Relaxed surfaces of AgCdGaTe3 (C2221)

Miller indices refer to the conventional cell with roughly a = 18.7 Å, b = 6.4 Å, c = 6.4 Å. A slab's termination, or an adsorbate's site, needn't be the most stable one. Unless it was free, the lattice is the bulk crystal's, which may come from another functional.

A (310) slab with S added as an adsorbate (Ag4Cd4Ga4STe12), relaxed in r2SCAN+rVV10 with the first 12 atoms held:
25
Lattice="6.3296 0 0 0 13.4008 0 0 0 21.2382" pbc="T T F"
Te 1.564 0.857 5.81
Te 1.39 9.981 5.754
Te 1.142 5.461 5.974
Ga 2.579 12.011 6.564
Cd 2.67 3.301 6.69
Ag 2.542 7.71 6.697
Cd 0 0.808 8.165
Ag 0 9.808 8.234
Te 4.619 11.992 8.153
Te 4.875 3.224 8.325
Ga 0 5.415 8.311
Te 4.747 7.526 8.317
Te 1.564 5.291 10.415
Ga 3.202 7.347 10.447
Te 1.725 9.571 10.359
Te 1.5 0.926 10.613
Cd 3.122 11.986 10.63
Ag 3.482 3.234 10.719
Cd 5.909 9.336 12.033
Ga 5.725 0.548 12.068
Ag 6.059 5.42 12.474
Te 4.225 7.326 12.829
Te 4.758 11.743 12.929
Te 4.451 2.473 13.181
S 0.243 3.386 13.765
